Relaxed structures: I4/mcm W5Si3(101) on Pm-3m LaMg(111)

2 cells of W5Si3(101) on 4 of LaMg(111), with [010] along [1-21]; the film is strained by +3.9% and +1.2% in the plane and −1.8% along its normal. The learned potential PET-MAD placed the film on the substrate, for up to three pairs of terminations. DFT then relaxed up to 6 Å on each side of the interface, with the rest of the substrate held and the rest of the film rigid, and the same atoms of each slab alone.

The interface (24 La, 24 Mg, 36 Si and 60 W atoms), relaxed in r2SCAN+rVV10:
144
Lattice="0 9.7084 0 -11.2103 0 0 0 0 38.4" pbc="T T F"
Mg -11.207 3.224 6.798
Mg -5.602 3.224 6.798
Mg -8.405 8.079 6.798
Mg -2.8 8.079 6.798
La -8.407 1.605 7.718
La -2.802 1.605 7.718
La -5.605 6.459 7.718
La 0.001 6.459 7.718
Mg -8.408 4.842 8.608
Mg -2.803 4.842 8.608
Mg -5.605 9.697 8.608
Mg 0 9.697 8.608
La -5.609 3.232 9.945
La -0.004 3.232 9.945
La -8.411 8.086 9.945
La -2.806 8.086 9.945
Mg -8.408 1.615 11.08
Mg -2.803 1.615 11.08
Mg -5.605 6.469 11.08
Mg 0 6.469 11.08
La -5.605 0 12.182
La 0 0 12.182
La -8.408 4.854 12.182
La -2.803 4.854 12.182
Mg -5.605 3.236 13.326
Mg 0 3.236 13.326
Mg -8.408 8.09 13.326
Mg -2.803 8.09 13.326
La -5.64 6.493 14.462
La -8.381 1.605 14.629
La -2.781 1.569 14.57
La -0.081 6.512 14.606
Mg -8.528 4.94 15.326
Mg -5.507 0 15.493
Mg -2.964 4.658 15.578
Mg -11.159 0.055 15.702
La -2.755 7.811 16.276
La -5.931 3.518 16.915
La -0.089 3.34 17.069
La -8.032 7.895 17.23
Mg -9.467 1.061 18.072
Mg -5.088 6.704 18.135
Mg -11 7.892 18.066
Mg -3.275 3.01 18.37
La -2.562 0.001 18.578
La -6.383 0.597 18.6
La -8.337 4.731 18.586
La -1.659 5.532 18.77
W -5.491 4.886 20.203
W -11.07 0.102 20.262
W -1.121 2.534 20.483
Si -10.544 4.378 20.483
W -6.642 7.403 20.474
Si -8.597 9.146 20.507
Si -6.867 2.775 20.555
W -4.317 1.997 20.748
W -9.883 6.939 20.7
Si -1.223 7.675 20.654
Si -4.787 9.17 20.662
W -9.345 1.982 20.874
W -3.716 6.835 20.935
Si -3.199 4.293 21.052
W -2.445 0.036 21.637
W -8.101 4.879 21.568
W -6.771 0.523 22.066
W -1.113 5.404 22.143
Si -5.947 5.976 22.542
Si -0.268 1.121 22.558
W -7.976 7.656 22.68
Si -7.938 2.691 22.849
W -2.304 2.708 22.766
W -5.432 3.467 22.797
W -11.023 8.298 22.829
Si -2.326 7.554 22.898
W -10.553 3.479 23.002
W -4.968 8.29 23.06
Si -4.439 1.079 23.193
Si -10.01 5.948 23.162
W -9.246 0.531 23.607
W -3.671 5.386 23.594
W -2.274 0.049 24.32
W -7.883 4.912 24.273
Si -1.464 4.352 24.607
Si -7.07 9.201 24.605
W -6.548 1.954 24.905
W -0.944 6.805 24.932
Si -9.126 2.711 24.999
W -3.507 2.711 24.981
W -9.112 7.563 24.96
Si -3.524 7.557 25.023
W -0.524 1.997 25.126
W -6.147 6.841 25.123
Si -5.6 4.348 25.348
Si -11.205 9.202 25.348
W -4.792 0.036 25.758
W -10.397 4.89 25.758
W -9.042 0.533 26.398
W -3.437 5.388 26.398
Si -2.626 1.076 26.807
Si -8.232 5.931 26.807
W -7.724 3.434 27.042
W -2.119 8.288 27.042
Si -10.33 2.712 27.134
Si -4.725 7.566 27.134
W -4.719 2.699 27.168
W -10.324 7.553 27.168
W -1.696 3.453 27.261
W -7.301 8.307 27.261
Si -6.794 1.077 27.558
Si -1.188 5.932 27.558
W -0.351 0.526 27.915
W -5.956 5.38 27.915
W -4.641 0.027 28.534
W -10.246 4.881 28.534
Si -3.79 4.367 28.933
Si -9.395 9.221 28.933
W -8.899 1.994 29.114
W -3.293 6.849 29.114
Si -0.322 2.727 29.271
Si -5.928 7.581 29.271
W -2.835 1.986 29.416
W -5.864 2.708 29.397
W -8.44 6.84 29.416
W -0.258 7.562 29.397
Si -7.908 4.36 29.474
Si -2.303 9.215 29.474
W -7.132 0.052 30.125
W -1.527 4.906 30.125
W -0.13 0.603 30.683
W -5.735 5.457 30.683
W -10.034 3.458 31.091
W -4.429 8.312 31.091
W -3.896 3.374 31.34
W -9.502 8.229 31.34
Si -5.121 1.11 31.357
Si -10.726 5.964 31.357
W -7.206 2.963 31.493
W -1.601 7.818 31.493
Si -8.992 1.103 31.62
Si -1.34 2.784 31.638
Si -3.387 5.957 31.62
Si -6.945 7.639 31.638
W -2.629 0.562 31.758
W -8.234 5.416 31.758

The strained slab of I4/mcm W5Si3(101) alone (36 Si and 60 W atoms), relaxed in r2SCAN+rVV10:
96
Lattice="0 9.7084 0 -11.2103 0 0 0 0 25.6" pbc="T T F"
Si -6.835 2.737 7.204
Si -2.922 4.352 7.222
Si -1.23 7.591 7.204
Si -8.527 9.206 7.221
W -11.026 0.006 7.284
Si -10.414 4.396 7.25
W -5.421 4.86 7.284
Si -4.809 9.25 7.25
W -0.972 2.527 7.373
W -6.578 7.381 7.373
W -4.244 2.181 7.53
W -9.849 7.035 7.53
W -9.301 2.016 7.715
W -3.696 6.87 7.715
W -2.465 0.013 8.202
W -8.07 4.867 8.202
W -6.742 0.553 8.794
W -1.137 5.407 8.794
Si -0.41 1.143 9.429
W -2.41 2.824 9.408
Si -6.015 5.997 9.429
W -8.015 7.678 9.408
W -5.48 3.425 9.521
W -11.085 8.279 9.521
Si -7.938 2.718 9.602
Si -2.332 7.572 9.602
W -10.556 3.479 9.752
W -4.951 8.333 9.752
Si -4.427 1.088 9.882
Si -10.032 5.942 9.882
W -9.284 0.531 10.287
W -3.679 5.385 10.287
W -2.329 0.075 10.987
W -7.934 4.929 10.987
Si -1.508 4.366 11.304
Si -7.113 9.22 11.304
W -6.597 1.939 11.645
W -0.992 6.793 11.645
Si -9.163 2.712 11.729
W -3.564 2.728 11.693
W -9.169 7.582 11.693
Si -3.558 7.566 11.729
W -0.593 2.033 11.85
W -6.199 6.887 11.85
Si -5.65 4.365 12.068
Si -0.044 9.22 12.068
W -4.842 0.053 12.478
W -10.447 4.907 12.478
W -9.092 0.551 13.119
W -3.487 5.405 13.119
Si -2.677 1.094 13.528
Si -8.282 5.948 13.528
W -7.774 3.451 13.763
W -2.169 8.306 13.763
Si -10.38 2.729 13.855
W -4.769 2.716 13.889
W -10.374 7.571 13.889
Si -4.775 7.583 13.855
W -1.746 3.47 13.982
W -7.351 8.324 13.982
Si -6.844 1.095 14.279
Si -1.239 5.949 14.279
W -0.401 0.543 14.635
W -6.006 5.397 14.635
W -4.691 0.044 15.254
W -10.297 4.898 15.254
Si -3.84 4.384 15.654
Si -9.446 9.238 15.654
W -8.949 2.012 15.835
W -3.343 6.866 15.835
Si -0.372 2.744 15.992
Si -5.978 7.599 15.992
W -2.885 2.003 16.136
W -5.914 2.725 16.118
W -8.49 6.857 16.136
W -0.308 7.579 16.118
Si -7.959 4.378 16.194
Si -2.353 9.232 16.194
W -7.182 0.069 16.846
W -1.577 4.923 16.846
W -0.18 0.62 17.404
W -5.785 5.474 17.404
W -10.084 3.475 17.811
W -4.479 8.33 17.811
Si -5.171 1.127 18.078
W -3.947 3.392 18.061
Si -10.776 5.981 18.078
W -9.552 8.246 18.061
W -7.256 2.981 18.214
W -1.651 7.835 18.214
Si -9.042 1.12 18.341
Si -3.437 5.974 18.341
Si -1.39 2.802 18.359
Si -6.995 7.656 18.359
W -2.679 0.579 18.479
W -8.284 5.434 18.479

The interface (24 La, 24 Mg, 36 Si and 60 W atoms), relaxed in r2SCAN+rVV10:
144
Lattice="0 9.7084 0 -11.2103 0 0 0 0 38.4" pbc="T T F"
Mg -11.207 3.224 6.551
Mg -5.602 3.224 6.551
Mg -8.405 8.079 6.551
Mg -2.8 8.079 6.551
La -8.407 1.605 7.471
La -2.802 1.605 7.471
La -5.605 6.459 7.471
La 0.001 6.459 7.471
Mg -8.408 4.842 8.361
Mg -2.803 4.842 8.361
Mg -5.605 9.697 8.361
Mg 0 9.697 8.361
La -5.609 3.232 9.699
La -0.004 3.232 9.699
La -8.411 8.086 9.699
La -2.806 8.086 9.699
Mg -8.408 1.615 10.833
Mg -2.803 1.615 10.833
Mg -5.605 6.469 10.833
Mg 0 6.469 10.833
La -5.605 0 11.935
La 0 0 11.935
La -8.408 4.854 11.935
La -2.803 4.854 11.935
Mg -5.605 3.236 13.079
Mg 0 3.236 13.079
Mg -8.408 8.09 13.079
Mg -2.803 8.09 13.079
La -8.423 1.626 14.28
La -5.641 6.409 14.326
La -2.839 1.672 14.398
La -11.14 6.495 14.466
Mg -5.616 9.539 15.134
Mg -0.03 0.137 15.239
Mg -2.703 4.955 15.167
Mg -8.429 4.723 15.352
La -5.356 3.109 16.191
La -8.523 8.007 16.432
La -2.668 8.098 16.739
La -0.347 3.309 17.303
Mg -8.172 2.478 17.638
Mg -5.668 7.349 17.816
La -5.458 0.759 18.174
Mg -0.113 6.639 18.171
La -3.906 4.759 18.293
La -10.093 0.104 18.383
La -8.257 5.462 18.714
Mg -2.436 0.763 19.056
W -3.713 7.835 19.973
Si -7.681 1.113 20.088
W -9.565 2.812 20.098
Si -1.975 5.995 20.082
Si -3.95 2.675 20.23
Si -9.648 7.615 20.179
W -7.099 8.341 20.237
W -1.478 3.516 20.345
W -6.465 3.425 20.435
Si -5.958 6.019 20.487
W -0.988 8.346 20.544
Si -0.442 1.202 20.675
W -10.839 5.49 21.066
W -5.219 0.643 21.177
W -9.487 0.108 21.704
W -3.877 4.987 21.677
Si -8.58 4.423 21.786
Si -3.059 9.276 21.98
W -5.069 7.643 22.242
W -10.655 2.841 22.349
W -8.176 6.9 22.262
W -2.569 2.055 22.353
Si -5.108 2.852 22.414
Si -10.71 7.657 22.416
W -7.738 2.066 22.551
W -2.13 6.918 22.585
Si -1.573 4.451 22.739
Si -7.175 9.283 22.701
W -0.832 0.148 23.147
W -6.453 5.006 23.102
W -5.07 0.644 23.835
W -10.653 5.494 23.835
Si -9.846 1.179 24.178
Si -4.25 6.041 24.153
W -3.717 3.586 24.435
W -9.306 8.419 24.424
Si -6.313 2.836 24.545
W -0.67 2.835 24.527
W -6.263 7.684 24.486
W -8.898 3.575 24.631
Si -0.694 7.678 24.557
W -3.291 8.419 24.632
Si -2.764 1.2 24.896
Si -8.345 6.061 24.857
W -7.576 0.653 25.293
W -1.971 5.507 25.293
W -0.616 0.155 25.933
W -6.222 5.009 25.933
Si -11.016 4.466 26.342
Si -5.411 9.321 26.342
W -4.903 2.108 26.577
W -10.509 6.963 26.577
Si -7.481 2.837 26.691
W -1.877 2.831 26.691
W -7.483 7.685 26.691
Si -1.876 7.691 26.691
W -10.056 2.111 26.799
W -4.451 6.965 26.799
Si -3.94 4.458 27.015
Si -9.545 9.313 27.015
W -3.135 0.163 27.425
W -8.741 5.017 27.425
W -7.417 0.647 28.08
W -1.812 5.501 28.08
Si -0.997 1.173 28.476
Si -6.602 6.027 28.476
W -6.077 3.55 28.672
W -0.472 8.404 28.672
Si -8.674 2.835 28.822
Si -3.068 7.69 28.822
W -3.067 2.85 28.911
W -8.672 7.704 28.911
Si -5.103 1.19 29.036
W -0.005 3.521 28.965
Si -10.709 6.045 29.036
W -5.61 8.375 28.965
W -9.9 0.631 29.548
W -4.295 5.486 29.548
W -2.966 0.167 30.195
W -8.571 5.021 30.195
W -7.242 1.987 30.679
W -1.636 6.841 30.679
W -0.958 2.055 30.93
Si -2.24 4.292 30.932
W -6.563 6.909 30.93
Si -7.845 9.146 30.932
W -4.454 2.795 31.034
W -10.059 7.649 31.034
Si -9.686 2.902 31.19
Si -4.081 7.756 31.19
W -5.437 0.184 31.317
W -11.042 5.038 31.317
Si -6.452 4.336 31.436
Si -0.847 9.19 31.436
W -9.874 0.564 31.996
W -4.269 5.418 31.996

The strained slab of I4/mcm W5Si3(101) alone (36 Si and 60 W atoms), relaxed in r2SCAN+rVV10:
96
Lattice="0 9.7084 0 -11.2103 0 0 0 0 25.6" pbc="T T F"
Si -7.556 1.109 6.795
Si -1.952 5.963 6.795
Si -3.903 2.784 6.942
Si -9.508 7.639 6.941
W -9.534 2.69 7.018
W -3.93 7.544 7.018
Si -0.555 1.081 7.231
W -1.396 3.499 7.211
Si -6.159 5.935 7.232
W -7.001 8.353 7.211
W -6.492 3.369 7.39
W -0.886 8.223 7.389
W -5.272 0.692 7.938
W -10.877 5.546 7.938
W -9.552 0.226 8.328
W -3.947 5.08 8.328
Si -8.585 4.482 8.454
Si -2.979 9.337 8.451
W -2.544 2.064 9.123
W -10.688 2.81 9.123
W -8.149 6.919 9.123
W -5.082 7.665 9.123
Si -5.02 2.852 9.219
Si -10.625 7.706 9.219
W -7.73 2.113 9.368
W -2.125 6.968 9.367
Si -1.629 4.485 9.547
Si -7.234 9.339 9.547
W -0.841 0.153 9.888
W -6.446 5.007 9.888
W -5.074 0.632 10.612
W -10.679 5.486 10.612
Si -9.875 1.183 10.967
Si -4.269 6.037 10.967
W -3.72 3.595 11.231
W -9.325 8.449 11.231
Si -6.31 2.842 11.347
W -0.696 2.84 11.328
W -6.301 7.694 11.328
Si -0.704 7.696 11.346
W -8.917 3.559 11.429
W -3.312 8.414 11.429
Si -2.769 1.199 11.676
Si -8.375 6.053 11.676
W -7.591 0.659 12.094
W -1.986 5.513 12.094
W -0.631 0.161 12.734
W -6.237 5.015 12.734
Si -11.031 4.472 13.143
Si -5.426 9.326 13.143
W -4.918 2.114 13.378
W -10.523 6.969 13.378
Si -7.496 2.843 13.492
W -1.892 2.837 13.492
W -7.498 7.691 13.492
Si -1.891 7.697 13.492
W -10.071 2.117 13.6
W -4.466 6.971 13.6
Si -3.954 4.464 13.816
Si -9.56 9.319 13.816
W -3.15 0.169 14.226
W -8.755 5.023 14.226
W -7.432 0.653 14.882
W -1.827 5.507 14.882
Si -1.012 1.178 15.277
Si -6.617 6.033 15.277
W -6.092 3.555 15.473
W -0.487 8.409 15.473
Si -8.688 2.841 15.623
Si -3.083 7.695 15.623
W -3.082 2.855 15.712
W -8.687 7.71 15.712
Si -5.118 1.196 15.837
W -0.02 3.527 15.766
Si -10.723 6.051 15.837
W -5.625 8.381 15.766
W -9.915 0.637 16.349
W -4.31 5.492 16.349
W -2.981 0.173 16.997
W -8.586 5.027 16.997
W -7.256 1.992 17.481
W -1.651 6.847 17.481
W -0.973 2.061 17.731
Si -2.255 4.297 17.733
W -6.578 6.915 17.731
Si -7.86 9.152 17.733
W -4.469 2.8 17.835
W -10.074 7.655 17.835
Si -9.701 2.908 17.991
Si -4.096 7.762 17.991
W -5.452 0.19 18.118
W -11.057 5.044 18.118
Si -6.466 4.341 18.238
Si -0.861 9.196 18.238
W -9.889 0.57 18.797
W -4.284 5.424 18.797

The interface (24 La, 24 Mg, 36 Si and 60 W atoms), relaxed in r2SCAN+rVV10:
144
Lattice="0 9.7084 0 -11.2103 0 0 0 0 40.32" pbc="T T F"
La -8.409 4.837 7.403
La -2.804 4.837 7.403
La -5.607 9.691 7.403
La -0.002 9.691 7.403
Mg -5.607 3.224 8.511
Mg -0.002 3.224 8.511
Mg -8.409 8.078 8.511
Mg -2.804 8.078 8.511
La -8.409 1.611 9.505
La -2.804 1.611 9.505
La -5.606 6.465 9.505
La -0.001 6.465 9.505
Mg -8.408 4.85 10.659
Mg -2.803 4.85 10.659
Mg -5.606 9.704 10.659
Mg 0 9.704 10.659
La -5.607 3.235 11.874
La -0.002 3.235 11.874
La -8.41 8.089 11.874
La -2.805 8.089 11.874
Mg -8.408 1.618 12.97
Mg -2.803 1.618 12.97
Mg -5.605 6.472 12.97
Mg 0 6.472 12.97
La -5.605 0 14.114
La 0 0 14.114
La -8.408 4.854 14.114
La -2.803 4.854 14.114
Mg -5.545 3.327 15.324
Mg -2.919 8.153 15.331
Mg -8.521 7.937 15.384
Mg -11.024 3.118 15.54
La -8.049 1.434 16.106
La -0.355 6.388 16.066
La -2.755 1.641 16.238
La -5.516 6.493 16.554
Mg -8.852 4.562 17.323
Mg -10.79 9.654 17.5
Mg -5.445 0.117 18.114
Mg -2.776 4.761 18.35
Mg -10.903 5.768 18.949
La -8.356 7.609 18.896
La -6.269 3.614 18.957
Mg -8.457 1.127 19.14
La -2.114 8.185 19.127
Mg -3.148 1.858 19.401
La -11.196 2.76 19.484
Mg -5.462 7.619 20.2
Si -10.556 7.272 21.044
W -6.502 0.528 21.058
Si -1.33 0.672 21.118
Si -6.871 5.609 21.086
W -1.297 5.597 21.091
W -9.991 0.024 21.243
W -4.253 4.878 21.151
Si -4.891 2.447 21.258
W -9.351 4.932 21.365
W -3.918 0.031 21.539
Si -8.995 2.403 21.516
Si -3.344 7.194 21.694
W -2.482 2.827 22.115
W -8.072 7.702 22.076
W -6.843 3.374 22.618
Si -0.205 3.915 22.631
W -1.163 8.209 22.643
Si -5.981 8.763 23.046
W -7.994 0.738 23.195
W -11.088 1.441 23.248
Si -8.008 5.516 23.344
W -2.329 5.485 23.328
W -5.464 6.239 23.268
Si -2.386 0.666 23.395
W -10.624 6.259 23.505
W -5.027 1.429 23.618
Si -4.481 3.895 23.649
Si -10.068 8.757 23.674
W -9.365 3.348 24.091
W -3.731 8.194 24.115
W -2.346 2.861 24.812
W -7.963 7.703 24.762
Si -7.152 2.321 25.114
Si -1.54 7.17 25.138
W -6.625 4.78 25.388
W -0.991 9.632 25.389
W -9.162 0.664 25.453
Si -3.582 0.668 25.539
Si -9.207 5.523 25.505
W -3.581 5.498 25.489
W -0.583 4.792 25.595
W -6.199 9.644 25.61
Si -0.039 2.295 25.827
Si -5.664 7.148 25.842
W -4.876 2.844 26.259
W -10.481 7.698 26.259
W -9.126 3.341 26.899
W -3.521 8.196 26.899
Si -2.711 3.884 27.308
Si -8.316 8.739 27.308
W -2.203 1.388 27.543
W -7.808 6.242 27.543
W -10.387 0.666 27.656
Si -4.781 0.66 27.657
Si -10.386 5.514 27.657
W -4.782 5.52 27.656
W -7.356 1.386 27.765
W -1.75 6.24 27.765
Si -6.844 3.892 27.981
Si -1.239 8.746 27.981
W -0.435 3.333 28.391
W -6.04 8.188 28.391
W -4.717 2.85 29.046
W -10.322 7.704 29.046
Si -9.507 2.324 29.442
Si -3.902 7.178 29.442
W -8.982 4.801 29.637
W -3.377 9.655 29.637
Si -5.973 0.661 29.788
Si -0.368 5.515 29.788
W -0.366 0.647 29.877
W -2.909 4.83 29.93
W -5.972 5.501 29.877
W -8.515 9.684 29.93
Si -2.403 2.306 30.002
Si -8.008 7.16 30.002
W -7.199 2.865 30.514
W -1.594 7.719 30.514
W -0.266 3.329 31.161
W -5.871 8.183 31.161
W -4.541 1.51 31.645
W -10.146 6.364 31.645
W -9.468 1.441 31.896
Si -5.144 4.059 31.898
W -3.863 6.296 31.896
Si -10.75 8.913 31.898
W -1.754 0.702 32
W -7.359 5.556 32
Si -6.986 0.594 32.156
Si -1.381 5.449 32.156
W -2.737 3.312 32.283
W -8.342 8.167 32.283
Si -9.356 4.015 32.402
Si -3.751 8.869 32.402
W -7.174 2.932 32.962
W -1.569 7.787 32.962
